Relaxed structures from a DFT study of the Al-terminated θ-CuAl2(110) / 8.2 H atoms per nm² / Al2-terminated θ-CuAl2(110) junction

They can include metastable forms and reference structures, such as a clean host or a free molecule. Learned potentials proposed many of the starting structures, and made any amorphous part.

The stack (Al66Cu36H5), relaxed in r2SCAN under constraints:
107
Lattice="8.3567 0 0 -4.0468 7.3115 0 0 0 36" pbc="T T F"
Al 3.536 1.273 6.5
Al -0.599 3.71 6.5
Al 3.624 6.147 6.5
Cu 1.425 0.054 7.27
Cu -0.642 1.273 7.27
Cu 5.647 2.492 7.27
Cu 3.58 3.71 7.27
Cu 1.513 4.929 7.27
Cu -0.555 6.147 7.27
Al 5.603 0.054 8.041
Al 1.469 2.492 8.041
Al -2.666 4.929 8.041
Al 0 0 9.392
Al 2.85 0.109 9.392
Al 4.222 2.437 9.392
Al -1.285 2.546 9.392
Al 0.088 4.874 9.392
Al 2.937 4.983 9.392
Al 5.603 0.054 10.744
Al 1.469 2.492 10.744
Al -2.666 4.929 10.744
Cu 1.429 0.056 11.501
Cu -0.64 1.277 11.505
Cu 5.65 2.494 11.498
Cu 3.58 3.7 11.489
Cu 1.505 4.923 11.495
Cu -0.553 6.151 11.499
Al 3.542 1.272 12.246
Al -0.605 3.716 12.249
Al 3.618 6.134 12.162
Al 6.286 1.249 13.605
Al 0.79 1.33 13.6
Al 2.153 3.645 13.576
Al 5.01 3.781 13.598
Al -1.941 6.095 13.616
Al 0.888 6.207 13.592
Al 3.729 6.235 14.769
Al 3.541 1.271 14.92
Al -0.632 3.726 14.931
Cu 1.435 0.049 15.744
Cu 3.585 3.702 15.72
Cu 1.5 4.92 15.741
Cu -0.64 1.269 15.759
Cu 5.65 2.522 15.76
Cu -0.541 6.145 15.761
Al 5.626 0.068 16.227
Al 1.46 2.479 16.236
H 3.087 5.225 16.199
Al -2.664 4.953 16.527
H 5.418 0.147 17.917
H 3.504 1.3 17.918
Al 6.95 2.31 17.927
H 1.543 2.461 17.923
Al 4.351 2.731 17.931
H -0.352 3.571 17.918
Al 0.241 5.103 17.937
Al -1.381 7.179 17.931
Al 4.314 7.266 17.929
Al 2.984 5.009 18.123
Al -2.692 4.934 19.33
Al 5.635 0.021 19.597
Al 1.466 2.477 19.611
Cu 1.428 0.044 20.11
Cu -0.637 1.26 20.093
Cu 5.656 2.485 20.091
Cu 1.498 4.905 20.136
Cu -0.563 6.131 20.093
Cu 3.584 3.675 20.152
Al 3.545 1.249 20.923
Al -0.635 3.713 20.916
Al 3.666 6.115 20.905
Al 6.294 1.207 22.237
Al 0.776 1.299 22.242
Al 5.014 3.746 22.239
Al -1.977 6.079 22.228
Al 0.866 6.189 22.249
Al 2.151 3.631 22.256
Al 3.535 1.252 23.601
Al -0.608 3.694 23.599
Al 3.622 6.128 23.593
Cu 1.42 0.036 24.334
Cu -0.647 1.254 24.334
Cu 5.643 2.473 24.334
Cu 3.575 3.691 24.334
Cu 1.508 4.91 24.334
Cu -0.559 6.129 24.334
Al 5.599 0.036 25.104
Al 1.464 2.473 25.104
Al -2.67 4.91 25.104
Al 2.845 0.09 26.456
Al 4.218 2.418 26.456
Al -1.289 2.527 26.456
Al 0.083 4.856 26.456
Al 2.933 4.964 26.456
Al 4.306 7.293 26.456
Al 5.599 0.036 27.807
Al 1.464 2.473 27.807
Al -2.67 4.91 27.807
Cu 1.42 0.036 28.578
Cu -0.647 1.254 28.578
Cu 5.643 2.473 28.578
Cu 3.575 3.691 28.578
Cu 1.508 4.91 28.578
Cu -0.559 6.129 28.578
Al 3.532 1.254 29.348
Al -0.603 3.691 29.348
Al 3.619 6.129 29.348

The stack (Al66Cu36H5), relaxed in r2SCAN under constraints:
107
Lattice="8.3567 0 0 -4.0468 7.3115 0 0 0 36" pbc="T T F"
Al 3.536 1.273 6.5
Al -0.599 3.71 6.5
Al 3.624 6.147 6.5
Cu 1.425 0.054 7.27
Cu -0.642 1.273 7.27
Cu 5.647 2.492 7.27
Cu 3.58 3.71 7.27
Cu 1.513 4.929 7.27
Cu -0.555 6.147 7.27
Al 5.603 0.054 8.041
Al 1.469 2.492 8.041
Al -2.666 4.929 8.041
Al 0 0 9.392
Al 2.85 0.109 9.392
Al 4.222 2.437 9.392
Al -1.285 2.546 9.392
Al 0.088 4.874 9.392
Al 2.937 4.983 9.392
Al 5.603 0.054 10.744
Al 1.469 2.492 10.744
Al -2.666 4.929 10.744
Cu 1.426 0.054 11.498
Cu -0.642 1.273 11.5
Cu 5.647 2.492 11.498
Cu 3.581 3.71 11.493
Cu 1.513 4.929 11.511
Cu -0.556 6.148 11.494
Al 3.536 1.273 12.237
Al -0.6 3.714 12.246
Al 3.626 6.144 12.246
Al 6.295 1.223 13.589
Al 0.781 1.325 13.588
Al 2.169 3.659 13.6
Al 5.008 3.766 13.601
Al -1.979 6.094 13.602
Al 0.859 6.202 13.6
Al 3.539 1.275 14.923
Al -0.618 3.725 14.925
Al 3.648 6.136 14.925
Cu 1.414 0.035 15.721
Cu -0.64 1.275 15.734
Cu 5.663 2.515 15.721
Cu 3.604 3.726 15.732
Cu -0.574 6.135 15.732
Cu 1.515 4.931 15.755
Al 5.582 0.092 16.187
Al 1.495 2.458 16.187
Al -2.663 4.931 16.518
H 1.516 4.929 17.457
H 5.543 0.014 17.879
Al 0.187 0.167 17.893
Al 2.86 0.162 17.884
Al 4.218 2.389 17.885
Al 6.892 2.384 17.893
H 1.537 2.536 17.879
H -0.186 3.428 17.871
H 3.217 6.435 17.869
Al 3.193 4.813 17.952
Al -0.16 5.05 17.952
Al -2.662 4.933 19.309
Al 5.591 0.061 19.574
Al 1.488 2.493 19.573
Cu -0.639 1.277 20.048
Cu 1.425 0.051 20.06
Cu 5.655 2.503 20.059
Cu 3.593 3.723 20.079
Cu 1.516 4.933 20.089
Cu -0.56 6.142 20.079
Al 3.54 1.277 20.857
Al -0.618 3.72 20.875
Al 3.65 6.145 20.875
Al 6.301 1.231 22.201
Al 0.78 1.325 22.2
Al 2.164 3.659 22.215
Al 5.014 3.767 22.193
Al -1.979 6.1 22.194
Al 0.87 6.209 22.214
Al 3.541 1.279 23.551
Al -0.598 3.719 23.558
Al 3.634 6.151 23.557
Cu 1.43 0.061 24.297
Cu -0.637 1.279 24.297
Cu 5.653 2.498 24.297
Cu 3.585 3.717 24.297
Cu 1.518 4.935 24.297
Cu -0.549 6.154 24.297
Al 5.609 0.061 25.067
Al 1.474 2.498 25.067
Al -2.66 4.935 25.067
Al 0.005 0.007 26.419
Al 2.855 0.115 26.419
Al 4.228 2.444 26.419
Al -1.279 2.552 26.419
Al 0.093 4.881 26.419
Al 2.943 4.99 26.419
Al 5.609 0.061 27.77
Al 1.474 2.498 27.77
Al -2.66 4.935 27.77
Cu 1.43 0.061 28.541
Cu -0.637 1.279 28.541
Cu 5.653 2.498 28.541
Cu 3.585 3.717 28.541
Cu 1.518 4.935 28.541
Cu -0.549 6.154 28.541
Al 3.541 1.279 29.311
Al -0.593 3.717 29.311
Al 3.629 6.154 29.311

The stack (Al66Cu36H5), relaxed in r2SCAN under constraints:
107
Lattice="8.3567 0 0 -4.0468 7.3115 0 0 0 36" pbc="T T F"
Al 3.536 1.273 6.5
Al -0.599 3.71 6.5
Al 3.624 6.147 6.5
Cu 1.425 0.054 7.27
Cu -0.642 1.273 7.27
Cu 5.647 2.492 7.27
Cu 3.58 3.71 7.27
Cu 1.513 4.929 7.27
Cu -0.555 6.147 7.27
Al 5.603 0.054 8.041
Al 1.469 2.492 8.041
Al -2.666 4.929 8.041
Al 0 0 9.392
Al 2.85 0.109 9.392
Al 4.222 2.437 9.392
Al -1.285 2.546 9.392
Al 0.088 4.874 9.392
Al 2.937 4.983 9.392
Al 5.603 0.054 10.744
Al 1.469 2.492 10.744
Al -2.666 4.929 10.744
Cu 1.432 0.057 11.493
Cu -0.642 1.277 11.5
Cu 5.644 2.492 11.501
Cu 3.578 3.704 11.506
Cu 1.512 4.924 11.5
Cu -0.55 6.147 11.497
Al -0.601 3.711 12.23
Al 3.631 6.151 12.177
Al 3.535 1.268 12.26
Al 6.291 1.216 13.597
Al 0.776 1.298 13.601
Al 2.151 3.636 13.604
Al 5.007 3.764 13.603
Al -1.956 6.097 13.591
Al 0.862 6.195 13.604
Al 3.585 6.112 14.817
Al 3.55 1.252 14.946
Al -0.55 3.697 14.898
Cu -0.639 1.29 15.738
Cu 5.646 2.461 15.736
Cu 3.576 3.685 15.735
Cu 1.427 0.05 15.76
Cu 1.535 4.933 15.752
Cu -0.537 6.144 15.757
Al -2.558 4.819 16.232
Al 5.675 0.019 16.306
Al 1.438 2.507 16.289
H 4.672 6.222 16.369
H 5.323 0.237 17.921
H 3.535 1.3 17.91
H 1.728 2.361 17.92
Al -1.239 2.566 17.909
Al 4.368 2.728 17.909
Al 0.112 4.849 17.919
Al 2.888 5.049 17.928
H 5.579 5.015 17.889
Al -1.338 7.185 17.931
Al 8.272 0.072 17.992
Al 1.418 2.548 19.547
Al 5.622 0.068 19.552
Al -2.673 4.963 19.568
Cu 1.414 0.095 20.081
Cu -0.659 1.318 20.104
Cu 5.634 2.527 20.069
Cu 3.564 3.742 20.075
Cu 1.498 4.959 20.082
Cu -0.563 6.177 20.084
Al 3.524 1.308 20.88
Al -0.62 3.751 20.894
Al 3.619 6.174 20.881
Al 6.271 1.259 22.219
Al 0.768 1.365 22.22
Al 2.143 3.697 22.216
Al 4.984 3.797 22.217
Al -1.993 6.134 22.22
Al 0.853 6.235 22.216
Al 3.519 1.314 23.566
Al -0.619 3.752 23.583
Al 3.608 6.186 23.573
Cu 1.407 0.095 24.311
Cu -0.66 1.314 24.311
Cu 5.629 2.532 24.311
Cu 3.562 3.751 24.311
Cu 1.495 4.97 24.311
Cu -0.572 6.188 24.311
Al 5.586 0.095 25.082
Al 1.451 2.532 25.082
Al -2.683 4.97 25.082
Al -0.018 0.041 26.433
Al 2.832 0.15 26.433
Al 4.205 2.478 26.433
Al -1.303 2.587 26.433
Al 0.07 4.915 26.433
Al 2.92 5.024 26.433
Al 5.586 0.095 27.785
Al 1.451 2.532 27.785
Al -2.683 4.97 27.785
Cu 1.407 0.095 28.555
Cu -0.66 1.314 28.555
Cu 5.629 2.532 28.555
Cu 3.562 3.751 28.555
Cu 1.495 4.97 28.555
Cu -0.572 6.188 28.555
Al 3.518 1.314 29.325
Al -0.616 3.751 29.325
Al 3.606 6.188 29.325

The stack (Al66Cu36H5), relaxed in r2SCAN under constraints:
107
Lattice="8.3567 0 0 -4.0468 7.3115 0 0 0 36" pbc="T T F"
Al 3.536 1.273 6.5
Al -0.599 3.71 6.5
Al 3.624 6.147 6.5
Cu 1.425 0.054 7.27
Cu -0.642 1.273 7.27
Cu 5.647 2.492 7.27
Cu 3.58 3.71 7.27
Cu 1.513 4.929 7.27
Cu -0.555 6.147 7.27
Al 5.603 0.054 8.041
Al 1.469 2.492 8.041
Al -2.666 4.929 8.041
Al 0 0 9.392
Al 2.85 0.109 9.392
Al 4.222 2.437 9.392
Al -1.285 2.546 9.392
Al 0.088 4.874 9.392
Al 2.937 4.983 9.392
Al 5.603 0.054 10.744
Al 1.469 2.492 10.744
Al -2.666 4.929 10.744
Cu 1.423 0.055 11.495
Cu -0.642 1.272 11.496
Cu 5.645 2.49 11.495
Cu 3.578 3.709 11.493
Cu 1.513 4.928 11.497
Cu -0.555 6.148 11.494
Al 3.533 1.271 12.248
Al -0.597 3.71 12.236
Al 3.623 6.147 12.237
Al 6.291 1.211 13.58
Al 0.788 1.323 13.602
Al 2.156 3.657 13.598
Al 5.006 3.763 13.578
Al -1.97 6.097 13.589
Al 0.861 6.191 13.592
Al 3.509 1.282 14.93
Al -0.559 3.692 14.907
Al 3.628 6.142 14.919
Cu 1.437 0.061 15.728
Cu -0.627 1.276 15.715
Cu 5.668 2.489 15.701
Cu 3.572 3.691 15.709
Cu 1.51 4.902 15.738
Cu -0.547 6.139 15.746
Al 5.623 0.043 16.203
Al -2.675 4.932 16.191
Al 1.456 2.48 16.51
Al 4.454 2.669 17.82
Al 2.958 5.093 17.831
Al 0.034 0.019 17.894
H 5.519 0.102 17.893
H 3.646 1.241 17.938
Al -1.26 2.319 17.894
H -0.966 3.927 17.882
H 5.626 4.894 17.892
Al 0.276 4.996 17.906
Al -1.347 7.21 17.895
H 2.904 3.252 18.553
Al 1.352 2.458 19.333
Al 5.581 0.042 19.581
Al -2.689 4.933 19.59
Cu 5.628 2.488 20.041
Cu 3.54 3.681 20.05
Cu 1.413 0.063 20.062
Cu -0.68 1.252 20.08
Cu 1.478 4.919 20.077
Cu -0.578 6.137 20.054
Al 3.596 6.135 20.842
Al 3.487 1.267 20.893
Al -0.606 3.69 20.889
Al 6.249 1.216 22.199
Al 0.747 1.315 22.19
Al 2.111 3.643 22.183
Al 4.971 3.744 22.196
Al -2.015 6.083 22.196
Al 0.83 6.191 22.203
Al 3.579 6.133 23.541
Al 3.491 1.262 23.561
Al -0.638 3.695 23.56
Cu 1.381 0.041 24.287
Cu -0.686 1.26 24.287
Cu 5.603 2.479 24.287
Cu 3.536 3.697 24.287
Cu 1.469 4.916 24.287
Cu -0.599 6.134 24.287
Al 5.559 0.041 25.057
Al 1.425 2.479 25.057
Al -2.71 4.916 25.057
Al 2.806 0.096 26.408
Al 4.178 2.424 26.408
Al -1.329 2.533 26.408
Al 0.044 4.861 26.408
Al 2.893 4.97 26.408
Al 4.266 7.299 26.408
Al 5.559 0.041 27.76
Al 1.425 2.479 27.76
Al -2.71 4.916 27.76
Cu 1.381 0.041 28.53
Cu -0.686 1.26 28.53
Cu 5.603 2.479 28.53
Cu 3.536 3.697 28.53
Cu 1.469 4.916 28.53
Cu -0.599 6.134 28.53
Al 3.492 1.26 29.301
Al -0.643 3.697 29.301
Al 3.58 6.134 29.301

One of the parted halves (Al30Cu18), relaxed in r2SCAN with the first 21 atoms held:
48
Lattice="8.3567 0 0 -4.0468 7.3115 0 0 0 36" pbc="T T F"
Al 3.536 1.273 6.5
Al -0.599 3.71 6.5
Al 3.624 6.147 6.5
Cu 1.425 0.054 7.27
Cu -0.642 1.273 7.27
Cu 5.647 2.492 7.27
Cu 3.58 3.71 7.27
Cu 1.513 4.929 7.27
Cu -0.555 6.147 7.27
Al 5.603 0.054 8.041
Al 1.469 2.492 8.041
Al -2.666 4.929 8.041
Al 0 0 9.392
Al 2.85 0.109 9.392
Al 4.222 2.437 9.392
Al -1.285 2.546 9.392
Al 0.088 4.874 9.392
Al 2.937 4.983 9.392
Al 5.603 0.054 10.744
Al 1.469 2.492 10.744
Al -2.666 4.929 10.744
Cu 1.425 0.054 11.485
Cu -0.643 1.273 11.485
Cu 5.647 2.492 11.485
Cu 3.58 3.71 11.485
Cu 1.512 4.929 11.485
Cu -0.555 6.147 11.485
Al 3.536 1.273 12.259
Al -0.599 3.71 12.259
Al 3.624 6.147 12.259
Al 6.3 1.238 13.578
Al 0.771 1.309 13.578
Al 2.166 3.675 13.578
Al 4.993 3.746 13.577
Al -1.969 6.112 13.578
Al 0.859 6.184 13.578
Al 3.536 1.274 14.997
Al -0.599 3.711 14.997
Al 3.623 6.149 14.996
Cu 1.425 0.056 15.689
Cu -0.643 1.274 15.689
Cu 5.647 2.493 15.689
Cu 3.58 3.711 15.689
Cu 1.512 4.93 15.689
Cu -0.555 6.149 15.689
Al 5.603 0.056 16.174
Al 1.469 2.493 16.175
Al -2.666 4.93 16.174

One of the parted halves (Al36Cu18H5), relaxed in r2SCAN with the first 27 atoms held:
59
Lattice="8.3567 0 0 -4.0468 7.3115 0 0 0 36" pbc="T T F"
Cu 1.424 0.059 24.318
Cu -0.643 1.278 24.318
Cu 5.646 2.496 24.318
Cu 3.579 3.715 24.318
Cu 1.512 4.933 24.318
Cu -0.555 6.152 24.318
Al 5.603 0.059 25.089
Al 1.468 2.496 25.089
Al -2.666 4.933 25.089
Al -0.001 0.005 26.44
Al 2.849 0.113 26.44
Al 4.222 2.442 26.44
Al -1.285 2.551 26.44
Al 0.087 4.879 26.44
Al 2.937 4.988 26.44
Al 5.603 0.059 27.792
Al 1.468 2.496 27.792
Al -2.666 4.933 27.792
Cu 1.424 0.059 28.562
Cu -0.643 1.278 28.562
Cu 5.646 2.496 28.562
Cu 3.579 3.715 28.562
Cu 1.512 4.933 28.562
Cu -0.555 6.152 28.562
Al 3.535 1.278 29.332
Al -0.599 3.715 29.332
Al 3.623 6.152 29.332
H -0.493 1.285 16.985
H 5.691 2.495 16.979
H 3.58 3.715 16.956
H 1.468 4.934 16.981
H -0.704 6.144 16.985
Al 4.232 2.406 17.947
Al 2.928 5.021 17.947
Al 2.926 0.16 18.02
Al -1.233 2.588 17.997
Al 0.035 4.841 17.997
Al 4.233 7.269 18.019
Al 5.603 0.058 19.48
Al 1.444 2.51 19.543
Al -2.641 4.918 19.541
Cu 1.425 0.059 20.003
Cu 3.58 3.715 20.05
Cu -0.662 1.281 20.109
Cu 5.638 2.498 20.105
Cu 1.521 4.93 20.106
Cu -0.536 6.148 20.109
Al 3.529 1.279 20.922
Al 3.631 6.151 20.922
Al -0.599 3.715 20.969
Al 6.288 1.215 22.225
Al 0.78 1.325 22.214
Al 2.158 3.656 22.22
Al 5.001 3.774 22.22
Al -1.978 6.105 22.213
Al 0.871 6.215 22.226
Al 3.532 1.273 23.569
Al -0.599 3.714 23.6
Al 3.626 6.156 23.569

One of the parted halves (Al36Cu18H5), relaxed in r2SCAN with the first 21 atoms held:
59
Lattice="8.3567 0 0 -4.0468 7.3115 0 0 0 36" pbc="T T F"
Al 3.536 1.273 6.5
Al -0.599 3.71 6.5
Al 3.624 6.147 6.5
Cu 1.425 0.054 7.27
Cu -0.642 1.273 7.27
Cu 5.647 2.492 7.27
Cu 3.58 3.71 7.27
Cu 1.513 4.929 7.27
Cu -0.555 6.147 7.27
Al 5.603 0.054 8.041
Al 1.469 2.492 8.041
Al -2.666 4.929 8.041
Al 0 0 9.392
Al 2.85 0.109 9.392
Al 4.222 2.437 9.392
Al -1.285 2.546 9.392
Al 0.088 4.874 9.392
Al 2.937 4.983 9.392
Al 5.603 0.054 10.744
Al 1.469 2.492 10.744
Al -2.666 4.929 10.744
Cu 1.419 0.052 11.501
Cu -0.643 1.273 11.51
Cu 5.652 2.493 11.501
Cu 3.581 3.71 11.49
Cu 1.512 4.929 11.502
Cu -0.556 6.147 11.489
Al 3.536 1.273 12.221
Al -0.595 3.716 12.256
Al 3.619 6.141 12.257
Al 6.291 1.213 13.603
Al 0.78 1.332 13.602
Al 2.159 3.664 13.605
Al 5.004 3.772 13.593
Al -1.98 6.084 13.592
Al 0.866 6.193 13.605
Al 3.536 1.273 14.85
Al -0.592 3.71 14.9
Al 3.616 6.148 14.901
Cu 1.416 0.056 15.714
Cu 5.656 2.49 15.715
Cu 3.599 3.707 15.711
Cu -0.574 6.151 15.711
Cu -0.643 1.273 15.772
Cu 1.513 4.929 15.817
Al 5.578 0.069 16.278
Al 1.494 2.476 16.275
Al -2.666 4.929 16.34
Al 2.902 0.149 17.822
Al 4.172 2.4 17.823
Al 0.012 4.829 17.802
Al 3.013 5.031 17.802
Al -1.293 2.581 17.872
Al 4.321 7.277 17.873
H 1.471 0.057 18.84
H 5.604 2.494 18.841
H 3.432 3.703 18.835
H -0.408 6.156 18.836
H -0.642 1.273 18.864

One of the parted halves (Al36Cu18H4), relaxed in r2SCAN with the first 27 atoms held:
58
Lattice="8.3567 0 0 -4.0468 7.3115 0 0 0 36" pbc="T T F"
Cu 1.424 0.059 24.318
Cu -0.643 1.278 24.318
Cu 5.646 2.496 24.318
Cu 3.579 3.715 24.318
Cu 1.512 4.933 24.318
Cu -0.555 6.152 24.318
Al 5.603 0.059 25.089
Al 1.468 2.496 25.089
Al -2.666 4.933 25.089
Al -0.001 0.005 26.44
Al 2.849 0.113 26.44
Al 4.222 2.442 26.44
Al -1.285 2.551 26.44
Al 0.087 4.879 26.44
Al 2.937 4.988 26.44
Al 5.603 0.059 27.792
Al 1.468 2.496 27.792
Al -2.666 4.933 27.792
Cu 1.424 0.059 28.562
Cu -0.643 1.278 28.562
Cu 5.646 2.496 28.562
Cu 3.579 3.715 28.562
Cu 1.512 4.933 28.562
Cu -0.555 6.152 28.562
Al 3.535 1.278 29.332
Al -0.599 3.715 29.332
Al 3.623 6.152 29.332
H -0.514 1.265 16.986
H 5.663 2.47 16.981
H 3.553 3.716 16.981
H 1.44 5.039 16.985
Al 2.848 0.108 17.99
Al 4.192 2.388 17.958
Al -1.239 2.57 17.974
Al 0.039 4.846 18.005
Al 2.933 5.036 17.972
Al 4.302 7.258 18.007
Al 5.617 0.043 19.477
Al 1.447 2.502 19.477
Al -2.662 4.939 19.496
Cu 1.412 0.071 20.085
Cu -0.663 1.279 20.11
Cu 5.645 2.501 20.08
Cu 3.584 3.716 20.08
Cu 1.522 4.916 20.109
Cu -0.539 6.145 20.086
Al 3.532 1.273 20.873
Al -0.603 3.717 20.934
Al 3.628 6.15 20.933
Al 6.284 1.216 22.221
Al 0.782 1.334 22.223
Al 2.15 3.653 22.221
Al 5.002 3.765 22.217
Al -1.98 6.098 22.221
Al 0.871 6.207 22.223
Al 3.531 1.271 23.549
Al -0.593 3.716 23.581
Al 3.621 6.157 23.58

One of the parted halves (Al36Cu18H5), relaxed in r2SCAN with the first 21 atoms held:
59
Lattice="8.3567 0 0 -4.0468 7.3115 0 0 0 36" pbc="T T F"
Al 3.536 1.273 6.5
Al -0.599 3.71 6.5
Al 3.624 6.147 6.5
Cu 1.425 0.054 7.27
Cu -0.642 1.273 7.27
Cu 5.647 2.492 7.27
Cu 3.58 3.71 7.27
Cu 1.513 4.929 7.27
Cu -0.555 6.147 7.27
Al 5.603 0.054 8.041
Al 1.469 2.492 8.041
Al -2.666 4.929 8.041
Al 0 0 9.392
Al 2.85 0.109 9.392
Al 4.222 2.437 9.392
Al -1.285 2.546 9.392
Al 0.088 4.874 9.392
Al 2.937 4.983 9.392
Al 5.603 0.054 10.744
Al 1.469 2.492 10.744
Al -2.666 4.929 10.744
Cu 1.424 0.054 11.51
Cu -0.642 1.267 11.501
Cu 5.647 2.49 11.49
Cu 3.58 3.71 11.502
Cu 1.511 4.93 11.49
Cu -0.556 6.153 11.5
Al -0.599 3.709 12.221
Al 3.539 1.279 12.256
Al 3.62 6.14 12.257
Al 6.281 1.214 13.593
Al 0.786 1.326 13.603
Al 2.159 3.662 13.605
Al 4.998 3.755 13.606
Al -1.987 6.09 13.602
Al 0.876 6.204 13.592
Al 3.53 1.277 14.901
Al -0.601 3.708 14.851
Al 3.625 6.14 14.902
Cu -0.639 1.264 15.715
Cu 5.657 2.474 15.713
Cu 1.499 4.941 15.71
Cu -0.563 6.152 15.714
Cu 1.422 0.051 15.771
Cu 3.578 3.708 15.817
Al 5.601 0.052 16.34
Al 1.441 2.504 16.276
Al -2.643 4.912 16.277
Al 4.215 2.348 17.805
Al -1.277 2.606 17.822
Al 0.076 4.809 17.822
Al 2.939 5.069 17.802
Al 2.883 0.116 17.872
Al 4.274 7.299 17.873
H -0.664 1.309 18.84
H 5.582 2.619 18.836
H 1.573 4.792 18.835
H -0.539 6.104 18.84
H 1.424 0.051 18.864

One of the parted halves (Al30Cu18), relaxed in r2SCAN with the first 27 atoms held:
48
Lattice="8.3567 0 0 -4.0468 7.3115 0 0 0 36" pbc="T T F"
Cu 1.424 0.059 24.318
Cu -0.643 1.278 24.318
Cu 5.646 2.496 24.318
Cu 3.579 3.715 24.318
Cu 1.512 4.933 24.318
Cu -0.555 6.152 24.318
Al 5.603 0.059 25.089
Al 1.468 2.496 25.089
Al -2.666 4.933 25.089
Al -0.001 0.005 26.44
Al 2.849 0.113 26.44
Al 4.222 2.442 26.44
Al -1.285 2.551 26.44
Al 0.087 4.879 26.44
Al 2.937 4.988 26.44
Al 5.603 0.059 27.792
Al 1.468 2.496 27.792
Al -2.666 4.933 27.792
Cu 1.424 0.059 28.562
Cu -0.643 1.278 28.562
Cu 5.646 2.496 28.562
Cu 3.579 3.715 28.562
Cu 1.512 4.933 28.562
Cu -0.555 6.152 28.562
Al 3.535 1.278 29.332
Al -0.599 3.715 29.332
Al 3.623 6.152 29.332
Al 5.605 0.063 19.636
Al 1.471 2.501 19.636
Al -2.664 4.937 19.637
Cu 1.427 0.063 20.12
Cu -0.641 1.282 20.118
Cu 5.65 2.501 20.124
Cu 3.581 3.719 20.125
Cu 1.514 4.937 20.124
Cu -0.554 6.155 20.122
Al 3.537 1.281 20.817
Al -0.598 3.718 20.817
Al 3.625 6.157 20.816
Al 6.301 1.244 22.231
Al 0.77 1.316 22.231
Al 2.164 3.68 22.232
Al 4.994 3.754 22.233
Al -1.97 6.118 22.231
Al 0.859 6.19 22.232
Al 3.536 1.277 23.559
Al -0.599 3.715 23.558
Al 3.623 6.152 23.559

One of the parted halves (Al30Cu18H), relaxed in r2SCAN with the first 21 atoms held:
49
Lattice="8.3567 0 0 -4.0468 7.3115 0 0 0 36" pbc="T T F"
Al 3.536 1.273 6.5
Al -0.599 3.71 6.5
Al 3.624 6.147 6.5
Cu 1.425 0.054 7.27
Cu -0.642 1.273 7.27
Cu 5.647 2.492 7.27
Cu 3.58 3.71 7.27
Cu 1.513 4.929 7.27
Cu -0.555 6.147 7.27
Al 5.603 0.054 8.041
Al 1.469 2.492 8.041
Al -2.666 4.929 8.041
Al 0 0 9.392
Al 2.85 0.109 9.392
Al 4.222 2.437 9.392
Al -1.285 2.546 9.392
Al 0.088 4.874 9.392
Al 2.937 4.983 9.392
Al 5.603 0.054 10.744
Al 1.469 2.492 10.744
Al -2.666 4.929 10.744
Cu 1.419 0.047 11.493
Cu -0.641 1.273 11.475
Cu 5.646 2.493 11.475
Cu 3.576 3.702 11.493
Cu 1.509 4.927 11.492
Cu -0.554 6.143 11.493
Al -0.601 3.706 12.243
Al 3.546 1.261 12.261
Al 3.608 6.15 12.261
Al 6.295 1.228 13.551
Al 0.761 1.294 13.579
Al 2.138 3.668 13.582
Al 4.985 3.73 13.579
Al -1.962 6.085 13.582
Al 0.858 6.183 13.588
Al 3.527 1.244 14.97
Al -0.628 3.661 14.951
Al 3.602 6.126 14.971
Cu 1.41 0.02 15.681
Cu -0.657 1.243 15.687
Cu 5.627 2.465 15.687
Cu 3.556 3.682 15.681
Cu 1.487 4.895 15.735
Cu -0.572 6.109 15.735
Al 5.604 0.056 16.14
Al 1.453 2.449 16.152
Al -2.697 4.895 16.152
H 0.674 5.872 16.913

One of the parted halves (Al36Cu18H4), relaxed in r2SCAN with the first 27 atoms held:
58
Lattice="8.3567 0 0 -4.0468 7.3115 0 0 0 36" pbc="T T F"
Cu 1.424 0.059 24.318
Cu -0.643 1.278 24.318
Cu 5.646 2.496 24.318
Cu 3.579 3.715 24.318
Cu 1.512 4.933 24.318
Cu -0.555 6.152 24.318
Al 5.603 0.059 25.089
Al 1.468 2.496 25.089
Al -2.666 4.933 25.089
Al -0.001 0.005 26.44
Al 2.849 0.113 26.44
Al 4.222 2.442 26.44
Al -1.285 2.551 26.44
Al 0.087 4.879 26.44
Al 2.937 4.988 26.44
Al 5.603 0.059 27.792
Al 1.468 2.496 27.792
Al -2.666 4.933 27.792
Cu 1.424 0.059 28.562
Cu -0.643 1.278 28.562
Cu 5.646 2.496 28.562
Cu 3.579 3.715 28.562
Cu 1.512 4.933 28.562
Cu -0.555 6.152 28.562
Al 3.535 1.278 29.332
Al -0.599 3.715 29.332
Al 3.623 6.152 29.332
H 1.354 0.164 16.986
H 3.708 3.705 16.986
H 1.529 4.911 16.982
H -0.581 6.154 16.982
Al 2.844 0.162 17.973
Al 4.212 2.384 18.007
Al -1.288 2.545 17.989
Al 0.056 4.825 17.96
Al 2.982 5.008 17.974
Al 4.261 7.282 18.004
Al 5.605 0.064 19.5
Al 1.483 2.481 19.477
Al -2.687 4.938 19.478
Cu 1.435 0.043 20.109
Cu -0.627 1.272 20.086
Cu 5.633 2.507 20.085
Cu 3.559 3.716 20.11
Cu 1.51 4.938 20.081
Cu -0.551 6.153 20.081
Al 3.538 1.276 20.934
Al -0.602 3.709 20.873
Al 3.619 6.154 20.934
Al 6.289 1.224 22.221
Al 0.783 1.333 22.223
Al 2.15 3.653 22.221
Al 5.004 3.77 22.223
Al -1.985 6.09 22.221
Al 0.867 6.203 22.218
Al -0.603 3.707 23.549
Al 3.533 1.283 23.58
Al 3.629 6.153 23.581
